Relaxed point defects in CaTh4As6O24 (I-4m2)

Each is one defect in a periodic cell, named by the atoms that it adds and removes. Nearby atoms may have rearranged, and its site needn't be the most stable one. Unless it was free, the lattice is the bulk crystal's, which may come from another functional.

One O vacancy (As12Ca2O47Th8), relaxed in r2SCAN:
69
Lattice="-7.2441 -7.2441 0 7.2441 -7.2441 0 -10.8661 10.8661 9.6315" pbc="T T T"
O -3.145 -7.258 0.606
O 2.337 -7.246 0.612
O 4.9 -7.237 0.663
O -2.37 -10.835 1.093
O -4.919 -3.674 1.065
O -2.365 -3.662 1.087
O 2.322 -3.578 1.078
Th -0.026 -10.854 1.376
Th -0.02 -3.641 1.395
As -3.65 0.001 1.732
As -4.356 -7.257 1.87
O -0.077 -8.669 2.182
O -7.299 -5.811 2.206
O -0.08 -5.825 2.181
O -0.062 -1.444 2.206
O -3.656 -1.353 2.766
O -3.661 1.349 2.776
O -3.733 -8.615 2.867
O -3.733 -5.892 2.853
As -0.054 -7.247 3.056
As -0.069 -0.005 3.061
Th -3.618 -3.692 3.376
Th -10.873 -3.565 3.412
O -8.54 -3.617 3.719
O -5.948 -3.61 3.686
O 1.291 -3.642 3.738
O -1.294 -3.637 3.758
O -6.037 -7.256 4.228
O -8.538 0 4.25
O -6.008 0.003 4.2
O -1.327 -0.005 4.233
As -7.231 -3.623 4.767
Ca -10.85 -0.005 4.822
Ca -3.653 -0.004 4.807
As -7.238 3.614 4.825
O -3.584 -4.902 5.445
O -3.6 -2.355 5.401
O -3.569 2.35 5.444
O -10.797 -2.354 5.482
O -7.204 -4.92 5.846
O -7.211 -2.332 5.853
O -7.22 2.324 5.906
O -7.213 4.913 5.896
Th -7.261 0.012 6.238
Th -0.029 -0.021 6.24
As -10.807 -3.641 6.621
As -10.789 3.635 6.567
O -12.225 -0.007 6.855
O -9.532 0.016 6.881
O -4.979 -0.002 6.859
O -2.301 -0.024 6.872
O -9.366 3.648 7.432
O -9.379 -3.65 7.514
O -12.215 3.636 7.456
O -5.006 3.603 7.468
As -10.889 -0.001 7.914
As -3.643 -0.007 7.922
Th -14.366 3.615 8.103
Th -7.184 3.621 8.274
O -7.27 -1.286 8.489
O -14.521 1.274 8.492
O -7.237 1.262 8.54
O -7.245 5.976 8.544
O -10.875 -1.283 9.003
O -10.917 1.285 8.999
O -10.913 5.953 9.009
O -10.874 8.519 9.012
As -14.506 0.024 9.623
As -7.257 -0.032 9.614
